Relaxed structures: Pm-3m LaAlO3(100) on P4/nmm BiOF(001)

4 cells of LaAlO3(100) on 4 of BiOF(001), with [001] along [100]; the film is strained by −1.2% and −1.2% in the plane and +1.1% along its normal. The learned potential PET-MAD placed the film on the substrate, for up to three pairs of terminations. DFT then relaxed up to 6 Å on each side of the interface, with the rest of the substrate held and the rest of the film rigid, and the same atoms of each slab alone.

The interface (20 Al, 24 Bi, 24 F, 20 La and 84 O atoms), relaxed in r2SCAN+rVV10:
172
Lattice="7.4578 0 0 0 7.4578 0 0 0 50.4" pbc="T T F"
F 2.001 0.173 6.755
F 5.73 0.173 6.755
F 2.001 3.902 6.755
F 5.73 3.902 6.755
Bi 3.627 1.746 7.579
Bi 7.356 1.746 7.579
Bi 3.627 5.475 7.579
Bi 7.356 5.475 7.579
O 1.844 1.847 8.887
O 5.573 1.847 8.887
O 3.713 3.707 8.886
O 7.442 3.707 8.886
O 1.844 5.576 8.887
O 5.573 5.576 8.887
O 3.713 7.436 8.886
O 7.442 7.436 8.886
Bi 1.819 3.669 10.175
Bi 5.548 3.669 10.175
Bi 1.819 7.398 10.175
Bi 5.548 7.398 10.175
F 0.049 1.938 11.048
F 3.778 1.938 11.048
F 0.049 5.666 11.048
F 3.778 5.666 11.048
F 1.864 0 12.928
F 5.593 0 12.928
F 1.864 3.729 12.928
F 5.593 3.729 12.928
Bi 0 1.864 13.778
Bi 3.729 1.864 13.778
Bi 0 5.593 13.778
Bi 3.729 5.593 13.778
O 0 0 15.076
O 3.729 0 15.076
O 1.864 1.864 15.076
O 5.593 1.864 15.076
O 0 3.729 15.076
O 3.729 3.729 15.076
O 1.864 5.593 15.076
O 5.593 5.593 15.076
Bi 1.864 0 16.373
Bi 5.593 0 16.373
Bi 1.864 3.729 16.373
Bi 5.593 3.729 16.373
F 0 1.864 17.223
F 3.729 1.864 17.223
F 0 5.593 17.223
F 3.729 5.593 17.223
F 1.867 3.793 19.105
F 5.608 3.767 19.119
F 1.883 7.394 19.105
F 5.59 7.419 19.116
Bi 0.004 5.593 19.94
Bi 3.723 5.602 19.937
Bi 3.735 1.87 19.987
Bi 7.447 1.868 19.988
O 1.865 1.87 21.222
O 1.87 5.598 21.224
O 3.746 0.005 21.256
O 5.592 1.869 21.304
O 3.747 3.738 21.256
O 7.445 3.73 21.259
O 5.596 5.597 21.278
O 7.446 7.455 21.257
Bi 1.867 3.763 22.549
Bi 1.865 7.434 22.549
Bi 5.593 3.772 22.555
Bi 5.596 7.423 22.554
F 0.052 5.598 23.212
F 3.683 5.596 23.211
F 0.202 1.877 23.289
F 3.533 1.87 23.29
O 5.598 5.594 25.035
O 0.143 0.072 25.082
O 3.594 0.072 25.081
Al 3.873 1.868 25.092
Al 7.321 1.868 25.092
O 0.148 3.662 25.078
O 3.59 3.662 25.08
Al 0.038 5.596 25.064
Al 3.699 5.596 25.064
O 5.597 1.87 25.152
O 1.869 5.598 25.196
O 0.194 1.868 26.91
O 3.543 1.867 26.91
La 5.597 3.78 26.923
La 5.597 7.414 26.922
La 1.868 3.799 26.958
O 3.808 5.596 26.965
O 7.387 5.596 26.965
La 1.868 7.394 26.959
O 5.598 1.863 28.733
Al 0.024 1.868 28.848
Al 3.713 1.868 28.848
O 1.869 5.592 28.831
O 3.742 0.004 28.859
O 7.453 0.004 28.858
O 1.869 1.873 28.944
O 3.752 3.732 28.858
O 7.444 3.731 28.859
Al 3.749 5.597 28.875
O 5.598 5.601 28.901
Al 7.446 5.597 28.875
La 1.869 0.003 30.766
La 5.598 0.003 30.766
O 0.004 1.868 30.766
O 3.732 1.868 30.766
La 1.869 3.732 30.766
La 5.598 3.732 30.766
O 0.004 5.597 30.766
O 3.732 5.597 30.766
O 0.007 0.004 32.674
O 3.736 0.004 32.674
Al 0.004 1.868 32.673
O 1.868 1.868 32.673
Al 3.733 1.868 32.673
O 5.597 1.868 32.673
O 0.007 3.732 32.674
O 3.736 3.732 32.674
Al 0.004 5.597 32.673
O 1.868 5.596 32.673
Al 3.733 5.597 32.673
O 5.597 5.596 32.673
La 1.869 0.003 34.581
La 5.598 0.003 34.581
O 0.004 1.868 34.581
O 3.732 1.868 34.581
La 1.869 3.732 34.581
La 5.598 3.732 34.581
O 0.004 5.597 34.581
O 3.732 5.597 34.581
O 0.007 0.004 36.489
O 3.736 0.004 36.489
Al 0.004 1.868 36.488
O 1.868 1.868 36.488
Al 3.733 1.868 36.488
O 5.597 1.868 36.488
O 0.007 3.732 36.489
O 3.736 3.732 36.489
Al 0.004 5.597 36.488
O 1.868 5.596 36.488
Al 3.733 5.597 36.488
O 5.597 5.596 36.488
O 0.113 1.868 38.391
O 3.624 1.867 38.392
La 1.867 3.753 38.399
La 5.596 3.759 38.372
O 3.762 5.597 38.39
O 7.431 5.596 38.391
La 1.867 7.444 38.399
La 5.596 7.438 38.372
O 5.596 1.861 40.037
O 1.868 5.59 40.222
O 3.739 0 40.309
O 7.456 0.002 40.305
Al 3.748 1.867 40.282
Al 7.445 1.868 40.282
O 3.751 3.733 40.304
O 7.444 3.734 40.306
O 5.596 5.601 40.328
Al 0.044 5.597 40.355
Al 3.692 5.596 40.355
O 1.868 1.873 40.502
La 5.599 0.032 42.039
La 5.6 3.712 42.04
O 4.075 1.872 42.157
O 7.115 1.868 42.157
La 1.868 0.15 42.329
La 1.875 3.583 42.331
O 3.73 5.595 42.31
O 7.455 5.601 42.309
O 1.871 1.866 43.647

The strained slab of Pm-3m LaAlO3(100) alone (20 Al, 20 La and 60 O atoms), relaxed in r2SCAN+rVV10:
100
Lattice="7.4578 0 0 0 7.4578 0 0 0 32" pbc="T T F"
O 0.157 0.117 6.68
O 3.587 0.117 6.68
O 0.156 3.625 6.68
O 3.589 3.625 6.68
Al 0.035 5.601 6.739
Al 3.709 5.601 6.739
O 5.601 5.601 6.707
Al 3.898 1.871 6.833
Al 7.304 1.871 6.833
O 1.872 5.6 6.819
O 5.601 1.87 6.967
O 0.232 1.871 8.601
O 3.513 1.871 8.601
La 1.872 3.799 8.584
La 5.601 3.793 8.586
O 3.795 5.6 8.604
O 7.407 5.6 8.604
La 1.872 7.402 8.585
La 5.601 7.408 8.588
O 5.601 1.876 10.396
O 3.757 0.003 10.511
O 7.445 0.003 10.511
Al 0.033 1.871 10.514
Al 3.712 1.871 10.514
O 3.747 3.739 10.512
O 7.456 3.739 10.512
O 1.872 5.605 10.483
Al 3.746 5.6 10.534
O 5.601 5.595 10.547
Al 7.457 5.6 10.534
O 1.872 1.865 10.634
La 1.873 0.006 12.423
La 5.602 0.006 12.423
O 0.007 1.871 12.423
O 3.736 1.871 12.423
La 1.873 3.735 12.423
La 5.602 3.735 12.423
O 0.007 5.6 12.423
O 3.736 5.6 12.423
O 0.011 0.007 14.33
O 3.739 0.007 14.33
Al 0.008 1.871 14.33
O 1.872 1.871 14.33
Al 3.737 1.871 14.33
O 5.601 1.871 14.33
O 0.011 3.736 14.33
O 3.739 3.736 14.33
Al 0.008 5.6 14.33
O 1.872 5.6 14.33
Al 3.737 5.6 14.33
O 5.601 5.6 14.33
La 1.873 0.006 16.238
La 5.602 0.006 16.238
O 0.007 1.871 16.238
O 3.736 1.871 16.238
La 1.873 3.735 16.238
La 5.602 3.735 16.238
O 0.007 5.6 16.238
O 3.736 5.6 16.238
O 0.011 0.007 18.145
O 3.739 0.007 18.145
Al 0.008 1.871 18.145
O 1.872 1.871 18.145
Al 3.737 1.871 18.145
O 5.601 1.871 18.145
O 0.011 3.736 18.145
O 3.739 3.736 18.145
Al 0.008 5.6 18.145
O 1.872 5.6 18.145
Al 3.737 5.6 18.145
O 5.601 5.6 18.145
O 0.117 1.871 20.048
O 3.628 1.87 20.048
La 5.599 3.762 20.029
O 3.766 5.601 20.047
O 7.435 5.599 20.047
La 5.6 7.441 20.029
La 1.871 3.756 20.056
La 1.871 7.448 20.056
O 5.6 1.864 21.694
Al 3.752 1.871 21.939
Al 7.448 1.871 21.938
O 1.872 5.594 21.878
O 0.002 0.005 21.962
O 3.743 0.004 21.965
O 3.755 3.737 21.961
O 7.448 3.737 21.962
Al 0.048 5.6 22.011
Al 3.695 5.599 22.012
O 5.6 5.604 21.985
O 1.871 1.876 22.158
La 5.602 0.035 23.695
La 5.604 3.715 23.696
O 4.079 1.875 23.813
O 7.119 1.871 23.813
La 1.872 0.153 23.986
La 1.878 3.587 23.987
O 0.001 5.604 23.966
O 3.733 5.598 23.966
O 1.875 1.869 25.303

The interface (20 Al, 24 Bi, 24 F, 20 La and 84 O atoms), relaxed in r2SCAN+rVV10:
172
Lattice="7.4578 0 0 0 7.4578 0 0 0 50.4" pbc="T T F"
F 2.001 0.173 7.07
F 5.73 0.173 7.07
F 2.001 3.902 7.07
F 5.73 3.902 7.07
Bi 3.627 1.746 7.894
Bi 7.356 1.746 7.894
Bi 3.627 5.475 7.894
Bi 7.356 5.475 7.894
O 1.844 1.847 9.202
O 5.573 1.847 9.202
O 3.713 3.707 9.201
O 7.442 3.707 9.201
O 1.844 5.576 9.202
O 5.573 5.576 9.202
O 3.713 7.436 9.201
O 7.442 7.436 9.201
Bi 1.819 3.669 10.49
Bi 5.548 3.669 10.49
Bi 1.819 7.398 10.49
Bi 5.548 7.398 10.49
F 0.049 1.938 11.363
F 3.778 1.938 11.363
F 0.049 5.666 11.363
F 3.778 5.666 11.363
F 1.864 0 13.243
F 5.593 0 13.243
F 1.864 3.729 13.243
F 5.593 3.729 13.243
Bi 0 1.864 14.093
Bi 3.729 1.864 14.093
Bi 0 5.593 14.093
Bi 3.729 5.593 14.093
O 0 0 15.391
O 3.729 0 15.391
O 1.864 1.864 15.391
O 5.593 1.864 15.391
O 0 3.729 15.391
O 3.729 3.729 15.391
O 1.864 5.593 15.391
O 5.593 5.593 15.391
Bi 1.864 0 16.688
Bi 5.593 0 16.688
Bi 1.864 3.729 16.688
Bi 5.593 3.729 16.688
F 0 1.864 17.538
F 3.729 1.864 17.538
F 0 5.593 17.538
F 3.729 5.593 17.538
F 1.649 0.04 19.415
F 5.807 0.04 19.416
F 1.827 3.724 19.422
F 5.626 3.726 19.42
Bi 0 1.801 20.237
Bi 3.729 1.898 20.318
Bi 3.727 5.504 20.312
Bi 7.455 5.569 20.256
O 3.728 3.708 21.51
O 0 7.429 21.535
O 3.729 7.438 21.519
O 1.845 1.855 21.619
O 5.613 1.855 21.619
O 1.848 5.567 21.599
O 5.604 5.568 21.6
O 7.457 3.719 21.667
Bi 1.858 7.434 22.828
Bi 5.6 7.434 22.828
Bi 1.767 3.707 22.962
Bi 5.689 3.707 22.962
F 0.001 1.262 23.823
F 0.001 6.102 23.804
F 3.729 1.759 23.907
F 3.73 5.661 23.905
O 7.456 3.682 24.481
La 7.456 1.882 26.136
La 7.456 5.503 26.131
O 1.823 7.418 26.099
O 5.631 7.419 26.099
O 2.108 3.695 26.17
O 5.347 3.695 26.17
La 3.727 1.839 26.29
La 3.727 5.55 26.288
O 7.456 3.699 27.943
Al 1.837 7.421 28.044
Al 5.617 7.421 28.044
O 1.852 1.828 28.069
O 5.602 1.828 28.07
Al 1.876 3.693 28.079
Al 5.578 3.693 28.079
O 1.863 5.557 28.074
O 5.591 5.557 28.073
O 3.727 7.426 28.06
O 7.456 7.414 28.126
O 3.727 3.686 28.27
La 3.727 1.816 30.009
La 7.456 1.821 29.992
O 1.786 3.691 29.99
O 5.668 3.691 29.99
La 3.727 5.566 30.008
La 7.456 5.561 29.991
O 1.885 7.422 29.988
O 5.569 7.422 29.988
O 1.865 1.827 31.903
O 5.594 1.827 31.903
Al 1.863 3.691 31.903
O 3.727 3.691 31.903
Al 5.592 3.691 31.903
O 7.456 3.691 31.903
O 1.865 5.556 31.903
O 5.594 5.556 31.903
Al 1.863 7.42 31.903
O 3.727 7.42 31.903
Al 5.592 7.42 31.903
O 7.456 7.42 31.903
La 3.728 1.827 33.81
La 7.456 1.827 33.81
O 1.862 3.691 33.81
O 5.591 3.691 33.81
La 3.728 5.556 33.81
La 7.456 5.556 33.81
O 1.862 7.42 33.81
O 5.591 7.42 33.81
O 1.865 1.827 35.718
O 5.594 1.827 35.718
Al 1.863 3.691 35.718
O 3.727 3.691 35.718
Al 5.592 3.691 35.718
O 7.456 3.691 35.718
O 1.865 5.556 35.718
O 5.594 5.556 35.718
Al 1.863 7.42 35.718
O 3.727 7.42 35.718
Al 5.592 7.42 35.718
O 7.456 7.42 35.718
La 3.728 1.827 37.625
La 7.456 1.827 37.625
O 1.862 3.691 37.625
O 5.591 3.691 37.625
La 3.728 5.556 37.625
La 7.456 5.556 37.625
O 1.862 7.42 37.625
O 5.591 7.42 37.625
O 7.456 3.692 39.403
O 1.876 1.821 39.524
O 5.581 1.821 39.524
Al 1.839 3.69 39.524
Al 5.615 3.69 39.524
O 1.88 5.56 39.524
O 5.577 5.56 39.524
Al 1.871 7.419 39.503
O 3.727 7.421 39.49
Al 5.583 7.419 39.503
O 3.727 3.688 39.629
O 7.456 7.417 39.551
La 3.727 1.767 41.442
La 7.456 1.758 41.444
O 1.643 3.689 41.426
O 5.809 3.689 41.427
La 3.727 5.618 41.443
La 7.457 5.624 41.445
O 1.918 7.418 41.427
O 5.535 7.418 41.427
O 3.727 3.693 43.075
Al 2.023 3.691 43.193
Al 5.431 3.691 43.194
O 7.455 7.421 43.227
O 5.737 1.932 43.35
Al 1.834 7.42 43.291
O 3.726 7.419 43.332
Al 5.618 7.42 43.29
O 1.717 1.933 43.352
O 1.714 5.449 43.352
O 5.738 5.449 43.351

The strained slab of Pm-3m LaAlO3(100) alone (20 Al, 20 La and 60 O atoms), relaxed in r2SCAN+rVV10:
100
Lattice="7.4578 0 0 0 7.4578 0 0 0 32" pbc="T T F"
O 7.455 3.602 6.691
La 7.455 1.858 7.996
La 7.455 5.321 8.002
O 1.861 7.437 8.017
O 5.59 7.437 8.017
O 2.212 3.683 8.177
O 5.239 3.683 8.177
La 3.726 1.81 8.274
La 3.726 5.507 8.308
O 7.454 3.533 9.831
O 1.727 5.545 10.002
O 5.723 5.545 10.002
O 3.726 7.278 10.014
Al 1.818 7.406 9.984
Al 5.633 7.406 9.984
O 7.455 0.107 10.098
O 2.017 1.81 10.057
O 5.435 1.81 10.057
Al 1.88 3.676 10.051
Al 5.571 3.676 10.051
O 3.725 3.823 10.305
O 1.749 3.684 11.95
O 5.702 3.684 11.949
La 3.726 1.806 11.979
La 7.455 1.813 11.954
La 3.726 5.578 11.998
La 7.455 5.567 11.956
O 1.886 7.4 11.952
O 5.564 7.4 11.952
O 1.864 1.821 13.871
O 5.593 1.821 13.871
Al 1.861 3.686 13.871
O 3.725 3.685 13.871
Al 5.59 3.686 13.871
O 7.454 3.685 13.871
O 1.864 5.55 13.871
O 5.593 5.55 13.871
Al 1.861 7.415 13.871
O 3.725 7.414 13.871
Al 5.59 7.415 13.871
O 7.454 7.414 13.871
La 3.726 1.821 15.779
La 7.455 1.821 15.779
O 1.861 3.686 15.779
O 5.59 3.686 15.779
La 3.726 5.55 15.779
La 7.455 5.55 15.779
O 1.861 7.415 15.779
O 5.59 7.415 15.779
O 1.864 1.821 17.686
O 5.593 1.821 17.686
Al 1.861 3.686 17.686
O 3.725 3.685 17.686
Al 5.59 3.686 17.686
O 7.454 3.685 17.686
O 1.864 5.55 17.686
O 5.593 5.55 17.686
Al 1.861 7.415 17.686
O 3.725 7.414 17.686
Al 5.59 7.415 17.686
O 7.454 7.414 17.686
La 3.726 1.821 19.594
La 7.455 1.821 19.594
O 1.861 3.686 19.594
O 5.59 3.686 19.594
La 3.726 5.55 19.594
La 7.455 5.55 19.594
O 1.861 7.415 19.594
O 5.59 7.415 19.594
O 7.454 3.686 21.371
O 1.874 1.815 21.492
O 5.58 1.815 21.492
Al 1.838 3.684 21.492
Al 5.613 3.685 21.492
O 1.878 5.554 21.492
O 5.576 5.554 21.492
Al 1.87 7.413 21.471
O 3.725 7.415 21.459
Al 5.582 7.413 21.471
O 7.455 7.411 21.52
O 3.725 3.682 21.597
La 3.726 1.761 23.41
La 7.454 1.753 23.412
O 1.642 3.683 23.395
O 5.808 3.683 23.395
La 3.726 5.612 23.411
La 7.455 5.619 23.414
O 1.916 7.412 23.395
O 5.533 7.412 23.395
O 3.725 3.688 25.043
Al 2.022 3.685 25.161
Al 5.43 3.686 25.162
O 7.454 7.415 25.195
O 1.716 1.927 25.32
O 5.735 1.926 25.318
O 1.713 5.443 25.32
O 5.737 5.443 25.32
Al 1.833 7.415 25.259
O 3.724 7.414 25.3
Al 5.617 7.414 25.259

The interface (20 Al, 24 Bi, 24 F, 20 La and 84 O atoms), relaxed in r2SCAN+rVV10:
172
Lattice="7.4578 0 0 0 7.4578 0 0 0 51.2" pbc="T T F"
F 2.001 0.173 6.759
F 5.73 0.173 6.759
F 2.001 3.902 6.759
F 5.73 3.902 6.759
Bi 3.627 1.746 7.583
Bi 7.356 1.746 7.583
Bi 3.627 5.475 7.583
Bi 7.356 5.475 7.583
O 1.844 1.847 8.891
O 5.573 1.847 8.891
O 3.713 3.707 8.89
O 7.442 3.707 8.89
O 1.844 5.576 8.891
O 5.573 5.576 8.891
O 3.713 7.436 8.89
O 7.442 7.436 8.89
Bi 1.819 3.669 10.179
Bi 5.548 3.669 10.179
Bi 1.819 7.398 10.179
Bi 5.548 7.398 10.179
F 0.049 1.938 11.052
F 3.778 1.938 11.052
F 0.049 5.666 11.052
F 3.778 5.666 11.052
F 1.864 0 12.932
F 5.593 0 12.932
F 1.864 3.729 12.932
F 5.593 3.729 12.932
Bi 0 1.864 13.782
Bi 3.729 1.864 13.782
Bi 0 5.593 13.782
Bi 3.729 5.593 13.782
O 0 0 15.08
O 3.729 0 15.08
O 1.864 1.864 15.08
O 5.593 1.864 15.08
O 0 3.729 15.08
O 3.729 3.729 15.08
O 1.864 5.593 15.08
O 5.593 5.593 15.08
Bi 1.864 0 16.377
Bi 5.593 0 16.377
Bi 1.864 3.729 16.377
Bi 5.593 3.729 16.377
F 0 1.864 17.227
F 3.729 1.864 17.227
F 0 5.593 17.227
F 3.729 5.593 17.227
F 1.841 0.268 19.084
F 5.622 0.27 19.09
F 1.88 3.729 19.145
F 5.583 3.728 19.152
Bi 0.003 1.814 19.936
Bi 3.73 1.841 19.951
Bi 0.004 5.421 20.028
Bi 3.732 5.427 20.025
O 3.73 7.412 21.144
O 0.003 7.401 21.15
O 1.866 1.866 21.276
O 5.596 1.863 21.273
O 1.871 5.57 21.278
O 5.595 5.568 21.275
O 0.005 3.72 21.419
O 3.734 3.712 21.402
Bi 1.87 7.37 22.431
Bi 5.593 7.367 22.43
Bi 1.867 3.497 22.755
Bi 5.601 3.488 22.762
F 0.006 1.831 23.143
F 3.733 1.826 23.142
F 0.005 6.285 23.735
F 3.73 6.284 23.734
O 1.868 2.461 25.102
O 5.599 2.463 25.099
La 0.006 0.957 25.449
La 3.733 0.958 25.449
O 1.871 0.717 26.993
O 5.598 0.718 26.991
Al 1.869 2.811 27.008
Al 5.599 2.811 27.009
O 0.005 6.467 27.07
O 3.734 6.465 27.069
O 0.005 2.597 27.18
O 3.734 2.599 27.179
O 1.868 4.569 27.294
O 5.6 4.569 27.294
Al 1.87 6.341 27.302
Al 5.598 6.341 27.301
O 1.871 2.604 29.032
O 5.598 2.603 29.032
La 0.005 4.488 29.018
La 3.734 4.488 29.017
La 0.006 0.846 29.095
La 3.734 0.845 29.095
O 1.871 6.468 29.095
O 5.598 6.469 29.095
O 1.863 0.814 31.001
O 5.606 0.814 31.001
O 0.006 2.681 30.961
Al 1.87 2.674 30.973
O 3.735 2.667 30.962
Al 5.599 2.674 30.972
O 1.878 4.531 30.951
O 5.592 4.531 30.95
O 0.006 6.392 30.985
Al 1.87 6.398 30.985
O 3.735 6.407 30.986
Al 5.599 6.398 30.985
La 0.006 0.809 32.884
La 3.735 0.809 32.884
O 1.87 2.673 32.885
O 5.598 2.673 32.885
La 0.006 4.538 32.884
La 3.735 4.538 32.884
O 1.87 6.402 32.885
O 5.598 6.402 32.885
O 1.873 0.809 34.792
O 5.602 0.809 34.792
O 0.005 2.673 34.792
Al 1.87 2.673 34.792
O 3.734 2.673 34.792
Al 5.599 2.673 34.792
O 1.873 4.538 34.792
O 5.602 4.538 34.792
O 0.005 6.402 34.792
Al 1.87 6.402 34.792
O 3.734 6.402 34.792
Al 5.599 6.402 34.792
La 0.006 0.809 36.699
La 3.735 0.809 36.699
O 1.87 2.673 36.699
O 5.598 2.673 36.699
La 0.006 4.538 36.699
La 3.735 4.538 36.699
O 1.87 6.402 36.699
O 5.598 6.402 36.699
O 1.873 0.809 38.607
O 5.602 0.809 38.607
O 0.005 2.673 38.606
Al 1.87 2.673 38.607
O 3.734 2.673 38.606
Al 5.599 2.673 38.607
O 1.873 4.538 38.607
O 5.602 4.538 38.607
O 0.005 6.402 38.606
Al 1.87 6.402 38.607
O 3.734 6.402 38.606
Al 5.599 6.402 38.607
La 0.006 0.771 40.542
La 3.734 0.769 40.54
O 1.87 2.722 40.497
O 5.597 2.723 40.497
La 0.005 4.579 40.508
La 3.735 4.58 40.506
O 1.869 6.354 40.512
O 5.598 6.354 40.512
O 1.87 0.843 42.236
O 5.598 0.842 42.235
Al 1.871 2.621 42.311
Al 5.599 2.62 42.311
O 0.005 6.345 42.353
O 3.733 6.342 42.353
O 1.871 4.462 42.489
O 5.602 4.462 42.488
Al 1.869 6.539 42.494
Al 5.597 6.538 42.494
O 0.005 2.741 42.675
O 3.735 2.745 42.681
La 0.005 4.859 44.154
La 3.734 4.859 44.154
O 1.867 6.146 44.357
O 5.596 6.147 44.357

The strained slab of Pm-3m LaAlO3(100) alone (20 Al, 20 La and 60 O atoms), relaxed in r2SCAN+rVV10:
100
Lattice="7.4578 0 0 0 7.4578 0 0 0 33.6" pbc="T T F"
O 1.873 2.416 7.202
O 5.603 2.416 7.202
La 0.009 1.119 7.445
La 3.738 1.119 7.445
O 0.009 6.52 8.918
O 3.738 6.519 8.918
O 1.874 0.766 9.099
O 5.602 0.766 9.099
Al 1.873 2.836 9.066
Al 5.602 2.836 9.066
O 0.009 2.644 9.211
O 3.738 2.645 9.21
O 1.873 4.605 9.317
O 5.603 4.605 9.317
Al 1.873 6.383 9.272
Al 5.603 6.383 9.272
La 0.009 4.527 11.037
La 3.738 4.527 11.037
La 0.009 0.876 11.087
La 3.738 0.875 11.087
O 1.874 2.655 11.056
O 5.602 2.655 11.056
O 1.873 6.479 11.083
O 5.603 6.479 11.083
O 1.871 0.841 13.001
O 5.606 0.841 13.001
O 0.009 2.706 12.965
Al 1.874 2.704 12.977
O 3.738 2.7 12.966
Al 5.602 2.704 12.977
O 1.877 4.563 12.97
O 5.599 4.563 12.97
O 0.009 6.426 12.976
Al 1.874 6.429 12.984
O 3.738 6.432 12.976
Al 5.603 6.429 12.984
La 0.01 0.837 14.885
La 3.739 0.837 14.885
O 1.873 2.702 14.885
O 5.602 2.702 14.885
La 0.01 4.566 14.885
La 3.739 4.566 14.885
O 1.873 6.431 14.885
O 5.602 6.431 14.885
O 1.876 0.837 16.793
O 5.605 0.837 16.793
O 0.009 2.701 16.792
Al 1.874 2.702 16.792
O 3.738 2.701 16.792
Al 5.603 2.702 16.792
O 1.876 4.566 16.793
O 5.605 4.566 16.793
O 0.009 6.43 16.792
Al 1.874 6.431 16.792
O 3.738 6.43 16.792
Al 5.603 6.431 16.792
La 0.01 0.837 18.7
La 3.739 0.837 18.7
O 1.873 2.702 18.7
O 5.602 2.702 18.7
La 0.01 4.566 18.7
La 3.739 4.566 18.7
O 1.873 6.431 18.7
O 5.602 6.431 18.7
O 1.876 0.837 20.607
O 5.605 0.837 20.607
O 0.009 2.701 20.607
Al 1.874 2.702 20.607
O 3.738 2.701 20.607
Al 5.603 2.702 20.607
O 1.876 4.566 20.607
O 5.605 4.566 20.607
O 0.009 6.43 20.607
Al 1.874 6.431 20.607
O 3.738 6.43 20.607
Al 5.603 6.431 20.607
La 0.009 0.799 22.543
La 3.737 0.797 22.541
O 1.873 2.751 22.498
O 5.601 2.752 22.498
La 0.009 4.608 22.508
La 3.739 4.608 22.506
O 1.873 6.382 22.512
O 5.601 6.382 22.512
O 1.874 0.872 24.236
O 5.601 0.871 24.235
Al 1.875 2.649 24.312
Al 5.602 2.649 24.312
O 0.008 6.373 24.354
O 3.737 6.37 24.354
O 1.874 4.491 24.489
O 5.605 4.49 24.488
Al 1.872 6.567 24.495
Al 5.601 6.566 24.494
O 0.009 2.769 24.676
O 3.739 2.773 24.681
La 0.009 4.888 26.155
La 3.738 4.887 26.155
O 1.87 6.175 26.358
O 5.599 6.175 26.357
